Relaxed surfaces of Cd4BeSe5 (I-4)

Miller indices refer to the conventional cell with roughly a = 9.5 Å, c = 6.0 Å. A slab's termination, or an adsorbate's site, needn't be the most stable one. Unless it was free, the lattice is the bulk crystal's, which may come from another functional.

A (210) slab (5 Be, 20 Cd and 25 Se atoms), relaxed in r2SCAN+rVV10:
50
Lattice="5.9295 0 0 0 20.7752 0 0 0 23.1448" pbc="T T F"
Se 4.469 0.013 7.109
Se 4.558 16.552 7.107
Se 4.231 8.549 7.217
Se 4.332 12.095 7.289
Se 4.752 4.228 7.5
Cd 3.324 14.408 7.81
Cd 3.278 2.153 7.912
Be 3.279 10.337 7.949
Cd 3.267 18.644 7.864
Cd 3.262 6.277 7.955
Cd 5.83 8.31 9.287
Se 1.621 10.324 9.332
Cd 5.746 0.005 9.411
Be 5.834 4.158 9.426
Cd 5.819 12.329 9.437
Se 1.187 2.287 9.454
Se 1.198 6.013 9.519
Se 1.337 14.528 9.47
Cd 5.742 16.694 9.459
Se 1.494 18.735 9.746
Se 4.575 4.101 11.342
Cd 2.831 2.088 11.515
Cd 2.919 6.168 11.52
Se 4.454 8.31 11.572
Cd 2.919 10.453 11.625
Cd 2.831 14.532 11.63
Se 4.136 16.853 11.592
Be 2.811 18.698 11.572
Se 4.136 20.543 11.553
Se 4.575 12.519 11.803
Se 1.494 18.66 13.399
Se 1.198 10.607 13.626
Se 1.337 2.092 13.675
Cd 5.819 4.291 13.708
Be 5.834 12.462 13.719
Se 1.187 14.333 13.691
Cd 5.746 16.615 13.734
Cd 5.742 20.702 13.686
Se 1.621 6.297 13.813
Cd 5.83 8.31 13.857
Be 3.279 6.283 15.196
Cd 3.262 10.344 15.19
Cd 3.278 14.467 15.233
Cd 3.324 2.212 15.335
Cd 3.267 18.751 15.28
Se 4.752 12.392 15.644
Se 4.332 4.525 15.856
Se 4.231 8.071 15.928
Se 4.558 0.068 16.038
Se 4.469 16.607 16.036

A (132) slab (5 Be, 20 Cd and 25 Se atoms), relaxed in r2SCAN+rVV10 with the first 10 atoms held:
50
Lattice="7.2077 0 0 -2.3297 17.0142 0 0 0 23.2428" pbc="T T F"
Se 4.927 4.069 11.364
Cd 0.103 10.187 11.549
Se 4.552 14.349 11.549
Se 2.384 0.82 11.6
Cd 2.358 3.448 11.555
Cd 4.848 6.695 11.641
Se 2.483 11.332 11.608
Be 2.439 13.581 11.6
Cd 4.778 16.977 11.655
Se 0.123 7.558 11.879
Se 2.532 0.642 7.074
Se 2.127 10.822 7.23
Se 4.87 14.317 7.158
Se 0.155 7.891 7.289
Se 5.081 4.004 7.526
Cd 2.705 3.068 7.917
Cd 5.26 6.543 7.888
Cd 2.643 13.255 7.906
Cd -2.095 16.789 7.853
Be 0.294 9.94 7.951
Se -1.103 10.894 9.305
Be 5.986 3.365 9.442
Se 0.905 4.158 9.445
Cd 3.521 10.228 9.383
Cd -1.213 13.56 9.415
Cd 1.257 16.99 9.38
Se 5.986 1.1 9.541
Cd 1.086 6.805 9.505
Se 3.584 7.613 9.546
Se 1.289 14.372 9.818
Se 1.355 14.32 13.42
Se 1.193 4.535 13.647
Cd 5.991 3.419 13.745
Se 3.331 7.568 13.662
Se -1.187 11.057 13.694
Cd -1.205 13.699 13.705
Be 1.196 6.793 13.758
Cd 3.53 10.219 13.822
Cd 1.234 16.926 13.816
Se 6.081 0.765 13.949
Be -2.029 16.786 15.236
Cd 2.594 3.122 15.323
Cd 5.09 6.519 15.262
Cd 0.457 9.923 15.339
Cd 2.885 13.441 15.33
Se 0.28 7.379 15.686
Se 2.15 0.649 15.905
Se 5.038 14.746 15.915
Se 4.873 4.076 16.035
Se 2.627 11.02 16.169

A (310) slab (8 Be, 32 Cd and 40 Se atoms), relaxed in r2SCAN+rVV10 with the first 30 atoms held:
80
Lattice="11.8589 0 0 2.9647 14.6903 0 0 0 26.1322" pbc="T T F"
Cd 5.927 12.924 10.913
Cd 11.856 12.924 10.913
Se 7.208 10.652 11.378
Se 13.138 10.652 11.378
Be 5.929 8.814 11.597
Be 11.859 8.814 11.597
Se 7.208 6.977 11.817
Se 13.138 6.977 11.817
Cd 5.927 4.704 12.281
Cd 11.856 4.704 12.281
Se 1.686 2.719 12.698
Se 7.616 2.719 12.698
Cd 5.932 0.684 12.769
Cd 11.862 0.684 12.769
Se 4.447 13.221 13.066
Se 10.377 13.221 13.066
Se 4.651 9.034 13.435
Se 10.58 9.034 13.435
Cd 2.968 11.068 13.363
Cd 8.897 11.068 13.363
Cd 2.962 7.048 13.851
Cd 8.891 7.048 13.851
Se 4.243 4.776 14.316
Se 10.173 4.776 14.316
Be 2.965 2.938 14.535
Be 8.894 2.938 14.535
Se 4.243 1.1 14.755
Se 10.173 1.1 14.755
Cd 5.927 13.518 15.219
Cd 11.856 13.518 15.219
Se 13.231 10.623 6.867
Se 7.665 6.032 7.461
Se 1.729 6.133 7.462
Cd 12.479 8.455 7.768
Se 7.42 1.659 8.275
Se 1.478 1.782 8.275
Cd 5.946 7.509 8.412
Cd 6.415 3.977 8.513
Cd 12.344 4.142 8.486
Se 4.43 12.937 8.781
Se 10.31 12.905 8.751
Cd 2.617 11.07 9.01
Be 6.335 0.048 9.211
Be 0.482 0.091 9.164
Cd 2.875 6.686 9.744
Se 10.602 8.585 9.735
Cd 8.924 6.567 9.79
Se 4.471 8.852 9.847
Cd 9.273 10.833 9.78
Se 10.348 4.39 10.132
Se 4.432 4.507 10.106
Cd 8.893 2.205 10.389
Cd 2.951 2.309 10.367
Se 10.616 0.217 10.504
Se 4.648 0.266 10.536
Se 7.628 11.52 15.595
Se 13.564 11.502 15.63
Cd 5.905 9.519 15.75
Cd 11.865 9.474 15.763
Se 1.466 7.261 16.028
Se 7.383 7.348 15.997
Se 1.499 2.91 16.28
Cd 5.959 5.167 16.346
Cd 6.306 0.888 16.358
Se 7.632 3.147 16.395
Cd 11.772 5.084 16.386
Be 9.318 11.667 16.93
Be 3.424 11.7 16.96
Cd 11.501 0.72 17.126
Se 4.411 13.538 17.339
Se 10.325 13.51 17.389
Cd 9.38 7.634 17.637
Cd 3.45 7.748 17.63
Cd 2.981 4.219 17.735
Se 10.349 10.011 17.836
Se 4.473 10.053 17.881
Cd 9.504 3.326 18.361
Se 10.622 5.646 18.666
Se 4.705 5.691 18.678
Se 10.281 1.174 19.281

A (121) slab (4 Be, 16 Cd and 20 Se atoms), relaxed in r2SCAN+rVV10 with the first 15 atoms held:
40
Lattice="7.2077 0 0 -3.5492 10.4347 0 0 0 27.2025" pbc="T T F"
Cd 2.358 2.535 11.158
Se -1.165 10.403 11.728
Cd 3.558 9.575 11.953
Se 3.333 6.978 12.375
Be 1.219 6.236 12.578
Se 1.264 4.034 13.036
Cd 6.091 2.901 13.207
Cd 0.079 9.932 13.995
Se 6.112 0.391 14.056
Se 0.158 7.304 14.249
Cd 4.797 6.734 14.561
Se 4.823 4.168 15.131
Cd 2.339 3.339 15.356
Se 2.113 0.743 15.778
Be 0 0 15.981
Se 5.064 2.705 7.254
Se -1.008 9.363 7.348
Cd 2.944 1.463 7.638
Se 3.699 6.23 8.041
Cd 3.883 8.794 8.295
Se 0.951 2.773 8.952
Cd 1.521 5.295 8.963
Be 5.945 2.171 9.088
Cd 0.077 9.133 9.695
Se 2.418 10.364 9.725
Cd 4.779 5.742 10.369
Se 0.079 6.65 10.695
Se 4.921 3.164 10.91
Se 3.649 8.231 16.453
Cd 1.202 7.195 16.673
Cd -1.204 3.805 17.397
Se 5.981 1.088 17.536
Se 1.386 4.577 17.528
Cd 3.439 0.232 18.03
Cd -2.112 7.201 18.329
Be 2.911 3.912 18.932
Se 0.17 8.244 18.867
Cd 0.606 1.533 19.11
Se 4.734 4.898 19.436
Se 2.825 2.024 20.021
